Relaxed point defects in GaIn7Se8 (R3m)

Each is one defect in a periodic cell, named by the atoms that it adds and removes. Nearby atoms may have rearranged, and its site needn't be the most stable one. Unless it was free, the lattice is the bulk crystal's, which may come from another functional.

Se in place of one Ga atom (Ga2In21Se25, charge -4, atomic moments summing to 0.5 μB), loosely relaxed in r2SCAN+rVV10:
48
Lattice="0 4.6023 -8.3737 0 -9.2047 -8.3737 -11.9572 6.9035 0" pbc="T T T"
Se -11.612 2.333 -15.907
In -1.901 -1.171 -14.023
In -5.97 -1.045 -14.02
In -7.935 2.465 -14.005
In -11.846 2.39 -13.422
Se -3.96 -2.255 -12.763
Se -5.924 1.204 -12.668
Se -9.737 1.157 -12.499
Se -0.025 -2.129 -12.412
Se -0.026 -6.402 -10.04
Se -2.205 3.313 -9.936
Se -5.721 -3.458 -9.638
Se -0.041 0.014 -9.636
Se -8.083 -0.276 -9.493
Se -6.157 3.429 -9.503
Se -7.981 6.765 -9.519
Se -2.119 -3.341 -9.429
Se -4.105 -0.122 -9.443
Se -9.847 3.319 -9.31
In -3.92 4.481 -8.48
In -10.002 8.266 -8.506
In -1.909 -5.843 -8.444
In -8.024 -2.745 -8.399
In -2.032 1.266 -8.445
In -11.877 4.604 -8.388
Ga -8.038 4.58 -8.403
Ga -4.026 -2.3 -8.334
In -6.204 1.061 -8.293
In -10.355 0.069 -8.121
In -7.96 4.671 -5.785
In -4.017 -2.276 -5.712
In -1.974 1.252 -5.664
In -3.966 4.65 -5.704
In -9.938 8.258 -5.721
In -9.988 1.148 -5.591
In -11.941 4.737 -5.636
In -6.091 1.196 -5.531
Se -7.972 6.965 -4.451
Se -1.991 -3.412 -4.435
Se -3.989 0.039 -4.415
Se -9.937 3.505 -4.431
Se -5.993 3.567 -4.371
Se -11.929 7.044 -4.357
Se -2.093 3.495 -4.252
Se -8.012 0.142 -4.106
Se -9.675 5.543 -1.812
Se -3.992 2.241 -1.276
In -5.968 3.436 -0.026

One interstitial In atom (Ga6In43Se48, charge +2, atomic moments summing to 0.7 μB), relaxed in r2SCAN+rVV10:
97
Lattice="3.9857 11.5058 -8.3737 -7.9715 9.2047 8.3737 7.9715 9.2047 8.3737" pbc="T T T"
In 3.995 11.523 -5.7
Se 2.06 10.41 -4.267
Se 3.999 13.798 -4.33
Se 2.029 5.779 -1.288
Se -0.019 9.228 -1.347
Se 3.985 9.175 -1.259
Se 4.01 16.123 -1.279
Se 1.902 12.743 -1.162
Se 6.067 12.726 -1.169
Se 0 16.024 -1.155
Se 7.968 16.052 -0.995
Se 5.926 19.59 -0.984
Se 10.018 19.598 -0.988
In -0.01 6.947 -0.035
In -1.968 10.345 0.046
In 1.95 10.352 -0.012
Ga 0.002 13.831 0.009
In -2.022 17.249 0.048
In -0.001 20.744 0.037
In 3.984 13.84 0.06
In 2.02 17.245 0.054
In 5.872 17.193 0.222
In 7.972 20.833 0.232
In 3.98 6.904 2.248
In 2.019 3.353 2.736
In -0.084 6.975 2.742
In -0.006 13.821 2.651
In 7.972 13.808 2.686
In 3.974 20.725 2.671
In -2.013 3.45 2.814
In -2.001 10.356 2.825
In 1.87 10.396 2.764
In 6.085 10.393 2.765
In -3.989 13.83 2.823
In 3.976 13.822 2.838
In -2.007 17.256 2.824
In 2.006 17.253 2.829
In -0.001 20.703 2.819
In 5.93 17.25 2.973
In 9.983 17.253 2.965
In 7.961 20.763 2.983
Se 2.082 5.809 3.804
Se 3.979 9.105 3.803
Se -2.026 5.785 4.034
Se -1.958 12.684 4.04
Se -0.001 16.071 4.047
Se 3.966 22.999 4.043
Se -3.987 9.15 4.051
Se -0.006 9.192 4.134
Se 1.947 12.669 4.057
Se 6.006 12.663 4.063
Se 7.959 16.041 4.114
Se -2.029 19.586 4.054
Se 2.03 19.587 4.053
Se 5.896 19.614 4.116
Se -0.004 23.013 4.117
Se -3.95 16.094 4.175
Se 3.933 16.082 4.195
Se 7.965 23.088 4.188
In 3.983 6.931 5.644
Se -3.983 11.486 7.017
Se 0.022 18.421 7.034
Se 3.985 11.463 7.084
Se -2.024 14.982 7.086
Se 3.958 25.333 7.088
Se -6.066 8.11 7.202
Se -1.908 8.104 7.202
Se 0.008 11.4 7.182
Se 7.962 11.403 7.177
Se 2.101 14.997 7.194
Se 5.878 14.992 7.189
Se 3.991 18.302 7.215
Se 1.902 21.909 7.216
Se 6.075 21.926 7.231
Ga -3.984 16.109 8.04
In -5.942 12.638 8.333
In -2.029 12.642 8.336
In 0.011 16.143 8.343
Ga -7.888 9.259 8.398
Ga -0.088 9.254 8.393
In 2.021 12.638 8.408
In 5.95 12.637 8.41
Ga 3.993 16.104 8.363
In -1.952 19.542 8.363
In 1.974 19.537 8.417
Ga 0.002 22.927 8.409
In 3.985 23.046 8.421
In 2.095 26.404 8.588
In 3.984 16.113 11.006
In -2.025 12.558 11.113
In 0.076 16.185 11.118
In 2.003 12.655 11.185
In 2.003 19.563 11.195
Se -2.09 15.017 12.178
Se 2.018 14.99 12.403
Se 1.96 21.881 12.429
Se 0.004 18.409 12.503
